Relaxed structures from a DFT study of Al substituting for Ni at the coincidence interface of NiAl(110) with Ru(0001)

They can include metastable forms and reference structures, such as a clean host or a free molecule. Learned potentials proposed many of the starting structures, and made any amorphous part.

A periodic cell (Al57Ni55Ru60), relaxed in r2SCAN with the first 31 atoms held:
172
Lattice="0 8.0993 0 -11.4542 -4.0497 0 -1.27 0 22.9982" pbc="T T T"
Ru -9.828 -2.694 18.972
Ru -12.131 -1.323 18.952
Ru -7.493 -1.332 18.971
Ru -9.79 0.001 18.965
Ru -5.289 0.001 19.039
Ru -12.131 1.324 18.952
Ru -7.493 1.334 18.971
Ru -2.93 1.272 18.964
Ru -9.828 2.695 18.972
Ru -5.188 2.766 18.962
Ru -12.036 4.05 19.011
Ru -7.566 4.05 18.987
Ru -5.188 5.334 18.962
Ru -2.93 6.829 18.964
Ru -2.924 4.05 19.089
Al -11.429 -2.161 21.174
Al -8.602 -2.043 21.175
Ni -7.287 0.001 21.225
Ni -4.118 0.001 21.246
Ni -1.669 0.001 21.24
Al -5.777 1.871 21.181
Al -8.602 2.044 21.175
Al -11.429 2.162 21.174
Al -2.874 2.252 21.186
Ni -9.928 4.05 21.223
Ni -4.55 4.05 21.21
Ni -1.196 4.05 21.193
Al -2.874 5.849 21.186
Al -5.777 6.229 21.181
Ni -10.062 0.001 21.402
Ni -7.091 4.05 21.38
Ni -8.765 -2.046 0.233
Ni -5.884 -2.005 0.236
Al -4.44 0.001 0.215
Ni -8.764 2.049 0.233
Ni -5.885 2.007 0.236
Ni -3.027 2.036 0.204
Ni -0.172 2.037 0.203
Al -10.218 4.05 0.198
Al -1.599 4.05 0.218
Ni -3.025 6.067 0.205
Ni -0.174 6.066 0.202
Al -10.204 0.002 0.3
Al -7.325 0 0.277
Al -1.605 0.003 0.3
Al -7.313 4.051 0.259
Al -4.446 4.051 0.312
Ni -8.761 4.05 2.241
Al -10.192 -2.028 2.261
Al -7.318 -2.025 2.269
Ni -8.754 0.001 2.287
Ni -5.873 0.001 2.256
Ni -3.032 0.001 2.28
Ni -0.161 0.001 2.267
Al -10.192 2.029 2.262
Al -7.318 2.026 2.269
Al -4.449 2.022 2.27
Al -1.596 2.027 2.261
Ni -3.01 4.05 2.285
Ni -5.886 4.05 2.287
Ni -0.179 4.05 2.282
Al -4.448 6.078 2.269
Al -1.596 6.074 2.262
Ni -11.617 -2.026 4.294
Ni -8.747 -2.019 4.289
Al -10.186 -0.001 4.294
Al -7.303 -0.001 4.29
Al -4.455 -0.001 4.301
Al -1.593 -0.001 4.289
Ni -11.616 2.025 4.294
Ni -8.747 2.018 4.288
Ni -5.878 2.029 4.299
Ni -3.02 2.024 4.308
Al -10.171 4.049 4.271
Al -7.322 4.049 4.29
Al -4.447 4.049 4.297
Al -1.591 4.049 4.299
Ni -5.878 6.069 4.298
Ni -3.02 6.074 4.308
Al -10.181 -2.027 6.321
Al -7.313 -2.027 6.314
Ni -11.622 -0.002 6.309
Ni -8.737 -0.002 6.297
Ni -5.878 -0.002 6.333
Ni -3.019 -0.002 6.314
Al -10.181 2.023 6.321
Al -7.314 2.023 6.314
Al -4.433 2.018 6.346
Al -1.587 2.029 6.343
Ni -11.583 4.048 6.263
Ni -8.762 4.048 6.306
Ni -5.865 4.047 6.31
Ni -3.013 4.049 6.315
Al -4.434 6.078 6.345
Al -1.587 6.067 6.342
Al -1.52 -0.005 8.215
Al -10.173 -0.004 8.269
Al -7.32 -0.003 8.338
Al -7.333 4.047 8.278
Al -4.431 4.045 8.311
Ni -11.596 -2.016 8.402
Ni -8.748 -2.04 8.359
Al -4.445 -0.002 8.356
Ni -11.593 2.009 8.405
Ni -8.749 2.034 8.358
Ni -5.888 1.999 8.356
Al -10.18 4.048 8.359
Al -1.58 4.048 8.353
Ni -5.884 6.094 8.355
Ni -2.984 2 8.491
Ni -2.99 6.091 8.486
Ni -8.805 -0.004 10.232
Ni -5.936 4.046 10.155
Ni -11.795 4.05 10.336
Al -10.111 -2.211 10.417
Al -7.307 -1.964 10.424
Ni -11.242 0.002 10.401
Ni -5.921 -0.002 10.375
Al -7.31 1.959 10.425
Al -4.566 2.007 10.44
Al -10.109 2.211 10.418
Ni -8.584 4.049 10.374
Ni -3.257 4.048 10.416
Al -4.566 6.088 10.441
Al -2.684 0.001 10.506
Al -1.483 2.382 10.453
Al -1.487 5.718 10.451
Ru -10.503 4.053 12.544
Ru -1.405 4.054 12.53
Ru -5.969 -1.355 12.636
Ru -10.578 -1.28 12.645
Ru -8.201 0.005 12.603
Ru -3.763 0.006 12.627
Ru -10.578 1.288 12.646
Ru -1.38 1.295 12.637
Ru -5.969 1.362 12.638
Ru -8.289 2.733 12.632
Ru -5.959 4.056 12.618
Ru -8.289 5.374 12.633
Ru -1.379 6.81 12.634
Ru -3.64 2.715 12.653
Ru -3.64 5.391 12.655
Ru -9.807 -2.692 14.739
Ru -12.103 -1.354 14.724
Ru -7.513 -1.351 14.74
Ru -9.776 0.004 14.727
Ru -2.927 1.343 14.732
Ru -12.102 1.358 14.724
Ru -7.512 1.357 14.743
Ru -9.809 2.697 14.74
Ru -5.212 2.713 14.728
Ru -7.507 4.054 14.714
Ru -5.212 5.393 14.732
Ru -2.927 6.762 14.73
Ru -5.248 0.003 14.773
Ru -12.073 4.051 14.78
Ru -2.931 4.051 14.78
Ru -3.711 0.002 16.841
Ru -10.539 4.051 16.843
Ru -1.395 4.052 16.817
Ru -5.971 -1.358 16.865
Ru -10.56 -1.339 16.872
Ru -8.26 0 16.877
Ru -10.561 1.34 16.875
Ru -1.389 1.343 16.886
Ru -5.969 1.361 16.866
Ru -8.269 2.704 16.863
Ru -3.673 2.698 16.883
Ru -5.995 4.05 16.882
Ru -8.269 5.397 16.865
Ru -3.672 5.405 16.883
Ru -1.39 6.759 16.884

A periodic cell (Al57Ni55Ru60), relaxed in r2SCAN with the first 31 atoms held:
172
Lattice="0 8.0993 0 -11.4542 -4.0497 0 -1.27 0 22.9982" pbc="T T T"
Ru -9.828 -2.694 18.972
Ru -12.131 -1.323 18.952
Ru -7.493 -1.332 18.971
Ru -9.79 0.001 18.965
Ru -5.289 0.001 19.039
Ru -12.131 1.324 18.952
Ru -7.493 1.334 18.971
Ru -2.93 1.272 18.964
Ru -9.828 2.695 18.972
Ru -5.188 2.766 18.962
Ru -12.036 4.05 19.011
Ru -7.566 4.05 18.987
Ru -5.188 5.334 18.962
Ru -2.93 6.829 18.964
Ru -2.924 4.05 19.089
Al -11.429 -2.161 21.174
Al -8.602 -2.043 21.175
Ni -7.287 0.001 21.225
Ni -4.118 0.001 21.246
Ni -1.669 0.001 21.24
Al -5.777 1.871 21.181
Al -8.602 2.044 21.175
Al -11.429 2.162 21.174
Al -2.874 2.252 21.186
Ni -9.928 4.05 21.223
Ni -4.55 4.05 21.21
Ni -1.196 4.05 21.193
Al -2.874 5.849 21.186
Al -5.777 6.229 21.181
Ni -10.062 0.001 21.402
Ni -7.091 4.05 21.38
Ni -8.765 -2.046 0.233
Ni -5.884 -2.004 0.235
Al -4.439 0.001 0.214
Ni -8.764 2.049 0.234
Ni -5.884 2.008 0.236
Ni -3.024 2.036 0.204
Ni -0.169 2.038 0.202
Al -10.217 4.05 0.198
Al -1.596 4.05 0.217
Ni -3.022 6.068 0.205
Ni -0.171 6.066 0.201
Al -10.202 0.003 0.3
Al -7.324 0.001 0.276
Al -1.601 0.003 0.3
Al -7.313 4.052 0.259
Al -4.444 4.052 0.312
Ni -8.762 4.052 2.24
Al -10.189 -2.027 2.264
Al -7.319 -2.024 2.269
Ni -8.753 0.002 2.287
Ni -5.874 0.002 2.255
Ni -3.024 0.002 2.275
Ni -0.153 0.002 2.269
Al -10.189 2.031 2.264
Al -7.318 2.027 2.269
Al -4.445 2.023 2.265
Al -1.588 2.028 2.261
Ni -5.885 4.051 2.287
Ni -3.004 4.051 2.284
Ni -0.172 4.051 2.282
Al -4.445 6.079 2.265
Al -1.588 6.075 2.261
Ni -11.606 -2.023 4.303
Ni -8.747 -2.019 4.293
Al -10.178 0 4.296
Al -7.303 0.001 4.295
Al -4.456 0 4.283
Al -1.578 0.001 4.288
Ni -11.606 2.024 4.303
Ni -8.747 2.02 4.293
Ni -5.877 2.032 4.293
Ni -3.01 2.024 4.297
Al -7.323 4.05 4.285
Al -10.172 4.05 4.287
Al -4.437 4.051 4.294
Al -1.583 4.05 4.298
Ni -5.877 6.069 4.291
Ni -3.01 6.077 4.297
Al -10.18 -2.03 6.338
Al -7.302 -2.022 6.312
Ni -11.605 -0.001 6.31
Ni -8.744 -0.001 6.313
Ni -5.857 -0.001 6.33
Ni -3.027 -0.001 6.271
Al -10.18 2.029 6.337
Al -7.302 2.02 6.312
Al -4.43 2.023 6.325
Al -1.572 2.03 6.341
Ni -11.591 4.05 6.304
Ni -8.743 4.049 6.309
Ni -5.871 4.048 6.294
Ni -2.991 4.05 6.317
Al -4.43 6.075 6.325
Al -1.572 6.069 6.341
Al -1.612 -0.002 8.215
Al -10.177 -0.002 8.291
Al -7.294 -0.002 8.32
Ni -8.719 2.038 8.349
Al -10.147 4.049 8.347
Al -7.302 4.048 8.293
Al -4.432 4.047 8.285
Ni -8.719 -2.041 8.35
Al -4.409 -0.001 8.376
Ni -5.855 2.003 8.351
Ni -2.998 2.043 8.407
Al -1.558 4.049 8.361
Ni -5.851 6.093 8.351
Ni -3.001 6.051 8.406
Ni -11.611 -2.052 8.474
Ni -11.609 2.049 8.476
Ni -8.755 -0.004 10.209
Ni -5.876 4.045 10.172
Ni -2.787 -0.002 10.316
Al -10.017 -2.121 10.413
Al -7.253 -1.994 10.418
Ni -11.302 0.001 10.403
Ni -5.939 -0.001 10.363
Al -4.479 1.901 10.432
Al -7.256 1.989 10.419
Al -10.014 2.119 10.412
Ni -8.571 4.049 10.382
Ni -3.331 4.049 10.418
Al -4.48 6.196 10.434
Al -1.652 2.372 10.459
Al -11.895 4.049 10.538
Al -1.654 5.728 10.459
Ru -10.46 4.053 12.488
Ru -1.414 4.054 12.534
Ru -5.955 -1.346 12.628
Ru -8.205 0.006 12.6
Ru -3.733 0.006 12.613
Ru -5.955 1.353 12.629
Ru -8.273 2.723 12.637
Ru -5.975 4.057 12.626
Ru -8.274 5.385 12.636
Ru -10.587 -1.279 12.651
Ru -10.586 1.287 12.651
Ru -1.402 1.312 12.654
Ru -3.652 2.715 12.653
Ru -3.653 5.389 12.656
Ru -1.403 6.794 12.652
Ru -9.808 -2.688 14.742
Ru -12.101 -1.353 14.732
Ru -7.51 -1.347 14.738
Ru -9.779 0.004 14.718
Ru -2.934 1.344 14.737
Ru -12.101 1.358 14.732
Ru -7.508 1.354 14.741
Ru -9.81 2.694 14.743
Ru -5.217 2.714 14.729
Ru -7.514 4.055 14.722
Ru -5.217 5.393 14.733
Ru -2.935 6.761 14.737
Ru -5.24 0.004 14.754
Ru -12.069 4.051 14.761
Ru -2.933 4.051 14.785
Ru -3.712 0.002 16.836
Ru -10.541 4.051 16.839
Ru -1.397 4.052 16.822
Ru -5.97 -1.355 16.862
Ru -10.56 -1.339 16.875
Ru -8.259 0 16.877
Ru -10.561 1.34 16.877
Ru -1.389 1.34 16.885
Ru -5.968 1.359 16.863
Ru -8.27 2.702 16.865
Ru -3.675 2.698 16.882
Ru -5.997 4.05 16.884
Ru -8.269 5.399 16.867
Ru -3.675 5.405 16.882
Ru -1.389 6.762 16.884

A periodic cell (Al57Ni55Ru60), relaxed in r2SCAN with the first 31 atoms held:
172
Lattice="0 8.0993 0 -11.4542 -4.0497 0 -1.27 0 22.9982" pbc="T T T"
Ru -9.828 -2.694 18.972
Ru -12.131 -1.323 18.952
Ru -7.493 -1.332 18.971
Ru -9.79 0.001 18.965
Ru -5.289 0.001 19.039
Ru -12.131 1.324 18.952
Ru -7.493 1.334 18.971
Ru -2.93 1.272 18.964
Ru -9.828 2.695 18.972
Ru -5.188 2.766 18.962
Ru -12.036 4.05 19.011
Ru -7.566 4.05 18.987
Ru -5.188 5.334 18.962
Ru -2.93 6.829 18.964
Ru -2.924 4.05 19.089
Al -11.429 -2.161 21.174
Al -8.602 -2.043 21.175
Ni -7.287 0.001 21.225
Ni -4.118 0.001 21.246
Ni -1.669 0.001 21.24
Al -5.777 1.871 21.181
Al -8.602 2.044 21.175
Al -11.429 2.162 21.174
Al -2.874 2.252 21.186
Ni -9.928 4.05 21.223
Ni -4.55 4.05 21.21
Ni -1.196 4.05 21.193
Al -2.874 5.849 21.186
Al -5.777 6.229 21.181
Ni -10.062 0.001 21.402
Ni -7.091 4.05 21.38
Ni -8.791 -2.047 0.233
Ni -5.91 -2.005 0.235
Al -4.466 0 0.215
Ni -8.789 2.049 0.232
Ni -5.911 2.007 0.236
Ni -3.05 2.036 0.205
Ni -0.197 2.037 0.203
Al -10.244 4.05 0.199
Al -1.624 4.05 0.216
Ni -3.049 6.066 0.206
Ni -0.198 6.066 0.202
Al -10.228 0.002 0.297
Al -7.349 0 0.277
Al -1.629 0.001 0.301
Al -7.339 4.051 0.259
Al -4.471 4.051 0.312
Ni -8.814 4.05 2.245
Al -10.242 -2.029 2.262
Al -7.37 -2.025 2.267
Ni -8.807 0 2.284
Ni -5.92 0 2.257
Ni -3.078 0 2.279
Ni -0.207 0 2.275
Al -10.242 2.029 2.262
Al -7.369 2.025 2.267
Al -4.497 2.021 2.268
Al -1.64 2.026 2.263
Ni -5.936 4.05 2.285
Ni -3.054 4.049 2.279
Ni -0.225 4.05 2.275
Al -4.496 6.078 2.268
Al -1.64 6.073 2.263
Ni -11.682 -2.03 4.303
Ni -8.823 -2.022 4.291
Al -10.259 -0.002 4.292
Al -7.373 -0.001 4.281
Al -4.526 -0.001 4.3
Al -1.658 -0.001 4.293
Ni -11.682 2.027 4.304
Ni -8.823 2.019 4.29
Ni -5.955 2.03 4.293
Ni -3.086 2.022 4.299
Al -10.248 4.049 4.286
Al -7.4 4.048 4.286
Al -4.515 4.048 4.291
Al -1.657 4.048 4.3
Ni -5.955 6.067 4.291
Ni -3.086 6.075 4.3
Al -10.271 -2.033 6.339
Al -7.414 -2.027 6.322
Ni -11.705 -0.002 6.311
Ni -8.814 -0.002 6.273
Ni -5.989 -0.002 6.332
Ni -3.098 -0.003 6.314
Al -10.271 2.028 6.339
Al -7.415 2.022 6.321
Al -4.543 2.017 6.316
Al -1.663 2.026 6.34
Ni -11.691 4.048 6.307
Ni -8.856 4.047 6.31
Ni -5.975 4.047 6.292
Ni -3.104 4.048 6.315
Al -4.543 6.077 6.315
Al -1.663 6.068 6.342
Al -10.237 -0.005 8.215
Al -4.56 -0.002 8.324
Al -1.675 -0.005 8.293
Al -7.427 4.047 8.276
Al -4.56 4.045 8.299
Ni -8.855 -2.047 8.405
Al -7.444 -0.003 8.372
Ni -8.858 2.04 8.403
Ni -6.003 2.001 8.351
Ni -3.135 2.039 8.354
Al -10.298 4.048 8.361
Al -1.711 4.048 8.352
Ni -6.001 6.092 8.351
Ni -3.138 6.054 8.353
Ni -11.707 -2 8.475
Ni -11.702 1.991 8.48
Ni -3.109 -0.002 10.214
Ni -6.01 4.045 10.171
Ni -9.066 -0.002 10.312
Al -7.391 -1.904 10.435
Ni -5.937 -0.001 10.364
Al -7.394 1.899 10.436
Al -4.62 1.995 10.419
Al -1.85 2.123 10.415
Ni -12.023 4.049 10.412
Ni -8.554 4.049 10.398
Ni -3.315 4.048 10.392
Al -1.852 5.974 10.414
Al -4.622 6.099 10.421
Al -10.214 -2.366 10.459
Al -11.426 0.002 10.526
Al -10.212 2.367 10.461
Ru -10.478 4.052 12.538
Ru -1.413 4.054 12.49
Ru -10.498 -1.298 12.647
Ru -5.926 -1.342 12.63
Ru -8.144 0.003 12.609
Ru -3.677 0.005 12.611
Ru -10.499 1.302 12.649
Ru -5.927 1.348 12.632
Ru -8.241 2.74 12.646
Ru -3.609 2.701 12.639
Ru -5.908 4.056 12.621
Ru -8.242 5.366 12.647
Ru -3.609 5.403 12.642
Ru -1.315 1.305 12.659
Ru -1.316 6.8 12.657
Ru -9.78 -2.688 14.745
Ru -7.478 -1.352 14.748
Ru -12.066 -1.341 14.714
Ru -5.201 0.003 14.743
Ru -12.066 1.345 14.713
Ru -2.894 1.344 14.721
Ru -7.477 1.356 14.75
Ru -9.781 2.691 14.745
Ru -5.183 2.711 14.729
Ru -7.473 4.053 14.722
Ru -5.183 5.394 14.732
Ru -2.895 6.761 14.719
Ru -9.743 0.003 14.758
Ru -2.909 4.05 14.775
Ru -12.048 4.05 14.792
Ru -3.692 0.002 16.836
Ru -10.521 4.051 16.845
Ru -1.381 4.052 16.813
Ru -5.949 -1.355 16.862
Ru -10.547 -1.337 16.879
Ru -8.238 0 16.878
Ru -10.548 1.339 16.881
Ru -1.375 1.346 16.887
Ru -5.947 1.357 16.863
Ru -8.251 2.703 16.867
Ru -3.657 2.698 16.878
Ru -5.979 4.049 16.885
Ru -8.251 5.397 16.869
Ru -3.656 5.403 16.879
Ru -1.375 6.754 16.886

A periodic cell (Al57Ni55Ru60), relaxed in r2SCAN with the first 31 atoms held:
172
Lattice="0 8.0993 0 -11.4542 -4.0497 0 -1.27 0 22.9982" pbc="T T T"
Ru -9.828 -2.694 18.972
Ru -12.131 -1.323 18.952
Ru -7.493 -1.332 18.971
Ru -9.79 0.001 18.965
Ru -5.289 0.001 19.039
Ru -12.131 1.324 18.952
Ru -7.493 1.334 18.971
Ru -2.93 1.272 18.964
Ru -9.828 2.695 18.972
Ru -5.188 2.766 18.962
Ru -12.036 4.05 19.011
Ru -7.566 4.05 18.987
Ru -5.188 5.334 18.962
Ru -2.93 6.829 18.964
Ru -2.924 4.05 19.089
Al -11.429 -2.161 21.174
Al -8.602 -2.043 21.175
Ni -7.287 0.001 21.225
Ni -4.118 0.001 21.246
Ni -1.669 0.001 21.24
Al -5.777 1.871 21.181
Al -8.602 2.044 21.175
Al -11.429 2.162 21.174
Al -2.874 2.252 21.186
Ni -9.928 4.05 21.223
Ni -4.55 4.05 21.21
Ni -1.196 4.05 21.193
Al -2.874 5.849 21.186
Al -5.777 6.229 21.181
Ni -10.062 0.001 21.402
Ni -7.091 4.05 21.38
Ni -8.786 -2.047 0.232
Ni -5.908 -2.004 0.235
Al -4.463 0.001 0.215
Ni -8.784 2.05 0.232
Ni -5.909 2.007 0.236
Ni -3.048 2.037 0.205
Ni -0.192 2.037 0.203
Al -10.239 4.05 0.199
Al -1.621 4.05 0.216
Ni -3.047 6.067 0.206
Ni -0.194 6.066 0.202
Al -10.223 0.003 0.299
Al -7.346 0.001 0.278
Al -1.626 0.003 0.301
Al -7.335 4.052 0.259
Al -4.469 4.052 0.311
Ni -8.803 4.051 2.246
Al -10.23 -2.028 2.263
Al -7.363 -2.023 2.271
Ni -8.795 0.002 2.289
Ni -5.919 0.001 2.257
Ni -3.074 0.001 2.279
Ni -0.197 0.001 2.274
Al -10.23 2.03 2.263
Al -7.363 2.026 2.271
Al -4.494 2.023 2.268
Al -1.634 2.027 2.26
Ni -5.932 4.051 2.287
Ni -3.054 4.051 2.278
Ni -0.214 4.051 2.274
Al -4.494 6.079 2.268
Al -1.634 6.075 2.26
Ni -11.668 -2.026 4.294
Ni -8.808 -2.023 4.303
Al -10.238 0 4.293
Al -7.369 0 4.299
Al -4.522 0 4.294
Al -1.646 0 4.29
Ni -11.668 2.026 4.294
Ni -8.808 2.022 4.301
Ni -5.949 2.03 4.299
Ni -3.082 2.022 4.295
Al -10.235 4.05 4.285
Al -7.385 4.05 4.289
Al -4.51 4.05 4.297
Al -1.655 4.05 4.283
Ni -5.949 6.069 4.298
Ni -3.081 6.078 4.295
Al -10.251 -2.032 6.34
Al -7.404 -2.021 6.341
Ni -11.708 -0.001 6.269
Ni -8.818 0 6.317
Ni -5.96 -0.001 6.335
Ni -3.099 -0.002 6.298
Al -10.251 2.03 6.339
Al -7.404 2.019 6.341
Al -4.524 2.022 6.319
Al -1.657 2.024 6.324
Ni -11.669 4.049 6.301
Ni -8.828 4.049 6.304
Ni -5.972 4.048 6.309
Ni -3.078 4.049 6.312
Al -4.525 6.074 6.318
Al -1.657 6.073 6.323
Al -10.325 -0.002 8.216
Al -4.524 -0.002 8.345
Al -1.671 -0.003 8.268
Al -10.27 4.049 8.345
Al -7.42 4.048 8.299
Al -4.518 4.046 8.286
Ni -11.712 -2.036 8.402
Al -7.402 -0.002 8.352
Ni -11.71 2.032 8.403
Ni -5.962 2 8.355
Ni -3.096 2.036 8.366
Al -1.67 4.049 8.366
Ni -5.96 6.094 8.354
Ni -3.099 6.059 8.364
Ni -8.862 -2.007 8.479
Ni -8.862 2.003 8.475
Ni -3.039 -0.003 10.246
Ni -5.943 4.044 10.155
Ni -11.503 -0.001 10.34
Al -10.366 -2.38 10.447
Al -7.3 -2.008 10.436
Ni -5.951 -0.001 10.372
Ni -0.616 0 10.405
Al -7.305 2.002 10.437
Al -4.558 1.96 10.423
Al -1.74 2.222 10.421
Al -10.364 2.38 10.446
Ni -8.617 4.049 10.396
Ni -3.297 4.049 10.387
Al -1.741 5.876 10.419
Al -4.559 6.134 10.424
Al -9.171 -0.003 10.507
Ru -10.489 4.053 12.531
Ru -1.383 4.054 12.537
Ru -5.915 -1.354 12.634
Ru -10.527 -1.278 12.628
Ru -8.11 0.005 12.626
Ru -3.689 0.007 12.616
Ru -10.525 1.286 12.629
Ru -5.915 1.361 12.636
Ru -8.252 2.739 12.645
Ru -3.6 2.711 12.636
Ru -5.921 4.057 12.615
Ru -8.252 5.369 12.644
Ru -3.601 5.395 12.639
Ru -1.329 1.304 12.654
Ru -1.329 6.802 12.65
Ru -9.783 -2.688 14.736
Ru -12.069 -1.344 14.72
Ru -9.745 0.003 14.736
Ru -2.9 1.344 14.723
Ru -12.069 1.35 14.719
Ru -9.784 2.693 14.736
Ru -5.183 2.716 14.728
Ru -7.48 4.054 14.711
Ru -5.182 5.391 14.732
Ru -2.901 6.762 14.721
Ru -7.478 -1.361 14.762
Ru -5.208 0.004 14.753
Ru -7.477 1.368 14.763
Ru -12.051 4.051 14.79
Ru -2.908 4.051 14.771
Ru -3.693 0.001 16.838
Ru -10.524 4.051 16.844
Ru -1.381 4.053 16.812
Ru -5.949 -1.357 16.866
Ru -10.546 -1.337 16.876
Ru -8.243 0.001 16.876
Ru -10.546 1.338 16.878
Ru -1.376 1.346 16.884
Ru -5.947 1.36 16.867
Ru -8.257 2.706 16.869
Ru -3.658 2.699 16.878
Ru -5.981 4.05 16.885
Ru -8.256 5.396 16.871
Ru -3.657 5.403 16.878
Ru -1.376 6.756 16.884

A periodic cell (Al57Ni55Ru60), relaxed in r2SCAN with the first 31 atoms held:
172
Lattice="0 8.0993 0 -11.4542 -4.0497 0 -1.27 0 22.9982" pbc="T T T"
Ru -9.828 -2.694 18.972
Ru -12.131 -1.323 18.952
Ru -7.493 -1.332 18.971
Ru -9.79 0.001 18.965
Ru -5.289 0.001 19.039
Ru -12.131 1.324 18.952
Ru -7.493 1.334 18.971
Ru -2.93 1.272 18.964
Ru -9.828 2.695 18.972
Ru -5.188 2.766 18.962
Ru -12.036 4.05 19.011
Ru -7.566 4.05 18.987
Ru -5.188 5.334 18.962
Ru -2.93 6.829 18.964
Ru -2.924 4.05 19.089
Al -11.429 -2.161 21.174
Al -8.602 -2.043 21.175
Ni -7.287 0.001 21.225
Ni -4.118 0.001 21.246
Ni -1.669 0.001 21.24
Al -5.777 1.871 21.181
Al -8.602 2.044 21.175
Al -11.429 2.162 21.174
Al -2.874 2.252 21.186
Ni -9.928 4.05 21.223
Ni -4.55 4.05 21.21
Ni -1.196 4.05 21.193
Al -2.874 5.849 21.186
Al -5.777 6.229 21.181
Ni -10.062 0.001 21.402
Ni -7.091 4.05 21.38
Ni -8.756 -2.045 0.232
Ni -5.878 -2.003 0.234
Al -4.433 0.002 0.217
Ni -8.754 2.05 0.233
Ni -5.878 2.009 0.234
Ni -3.02 2.037 0.204
Ni -0.162 2.038 0.204
Al -10.208 4.05 0.199
Al -1.59 4.051 0.214
Ni -3.018 6.067 0.206
Ni -0.165 6.066 0.203
Al -10.193 0.003 0.299
Al -7.316 0.002 0.277
Al -1.597 0.003 0.301
Al -7.306 4.053 0.259
Al -4.441 4.053 0.31
Ni -8.744 4.053 2.245
Al -10.172 -2.026 2.262
Al -7.302 -2.023 2.271
Ni -8.735 0.003 2.286
Ni -5.86 0.003 2.263
Ni -3.017 0.003 2.284
Ni -0.141 0.003 2.27
Al -10.172 2.032 2.262
Al -7.302 2.028 2.271
Al -4.436 2.024 2.268
Al -1.579 2.028 2.259
Ni -5.873 4.052 2.289
Ni -2.996 4.052 2.273
Ni -0.157 4.053 2.272
Al -4.436 6.08 2.268
Al -1.579 6.076 2.259
Ni -11.586 -2.025 4.289
Ni -8.72 -2.018 4.295
Al -10.156 0.002 4.292
Al -7.281 0.002 4.295
Al -4.434 0.002 4.3
Al -1.566 0.002 4.292
Ni -11.586 2.029 4.289
Ni -8.719 2.022 4.295
Ni -5.86 2.032 4.307
Ni -2.998 2.025 4.298
Al -10.15 4.052 4.281
Al -7.301 4.052 4.293
Al -4.425 4.052 4.29
Al -1.559 4.052 4.278
Ni -5.86 6.072 4.306
Ni -2.999 6.079 4.298
Al -10.148 -2.024 6.317
Al -7.269 -2.022 6.343
Ni -11.59 0.001 6.294
Ni -8.698 0.001 6.306
Ni -5.847 0.002 6.332
Ni -2.994 0.001 6.316
Al -10.147 2.027 6.317
Al -7.27 2.025 6.342
Al -4.418 2.017 6.342
Al -1.551 2.024 6.324
Ni -11.563 4.051 6.295
Ni -8.729 4.051 6.31
Ni -5.847 4.051 6.3
Ni -2.955 4.051 6.27
Al -4.418 6.085 6.342
Al -1.551 6.077 6.323
Al -4.341 4.049 8.213
Al -10.158 0 8.259
Al -7.289 0.001 8.34
Al -1.522 -0.001 8.271
Al -7.291 4.051 8.277
Ni -11.569 -2.02 8.38
Ni -8.72 -2.043 8.363
Al -4.382 0.002 8.369
Ni -11.566 2.021 8.381
Ni -8.72 2.045 8.362
Ni -2.951 2.029 8.397
Al -10.146 4.052 8.36
Al -1.532 4.052 8.355
Ni -2.954 6.071 8.394
Ni -5.814 2.044 8.477
Ni -5.81 6.057 8.48
Ni -8.871 0.003 10.227
Ni -11.685 4.054 10.332
Al -10.098 -2.202 10.415
Al -7.348 -1.888 10.446
Ni -11.331 0.004 10.371
Ni -5.954 0.002 10.36
Ni -2.607 0.005 10.369
Al -7.347 1.893 10.447
Al -10.097 2.209 10.415
Al -1.513 2.27 10.413
Ni -8.535 4.052 10.356
Al -5.691 4.055 10.385
Ni -3.209 4.052 10.354
Al -1.515 5.837 10.41
Al -4.306 1.728 10.459
Al -4.301 6.379 10.462
Ru -1.422 4.055 12.518
Ru -5.96 -1.363 12.622
Ru -10.595 -1.275 12.633
Ru -8.206 0.004 12.596
Ru -3.737 0.005 12.6
Ru -10.594 1.282 12.634
Ru -1.402 1.278 12.632
Ru -5.962 1.367 12.624
Ru -8.297 2.731 12.637
Ru -3.674 2.732 12.635
Ru -10.513 4.053 12.561
Ru -8.297 5.375 12.637
Ru -3.676 5.372 12.638
Ru -1.401 6.827 12.629
Ru -6.005 4.053 12.74
Ru -9.82 -2.686 14.737
Ru -12.112 -1.347 14.716
Ru -7.514 -1.348 14.739
Ru -9.781 0.003 14.717
Ru -5.245 0.003 14.746
Ru -2.939 1.347 14.718
Ru -12.111 1.352 14.716
Ru -7.514 1.354 14.742
Ru -9.821 2.691 14.737
Ru -2.94 6.757 14.716
Ru -5.217 2.703 14.763
Ru -12.076 4.051 14.762
Ru -7.543 4.053 14.767
Ru -2.936 4.051 14.782
Ru -5.218 5.402 14.766
Ru -3.712 0.001 16.834
Ru -10.546 4.05 16.843
Ru -1.4 4.052 16.817
Ru -5.973 -1.351 16.868
Ru -10.568 -1.336 16.87
Ru -8.264 0 16.875
Ru -10.568 1.337 16.873
Ru -1.392 1.343 16.878
Ru -5.972 1.353 16.867
Ru -8.279 2.696 16.87
Ru -3.671 2.697 16.883
Ru -6.002 4.05 16.89
Ru -8.278 5.405 16.871
Ru -3.67 5.404 16.883
Ru -1.393 6.758 16.877
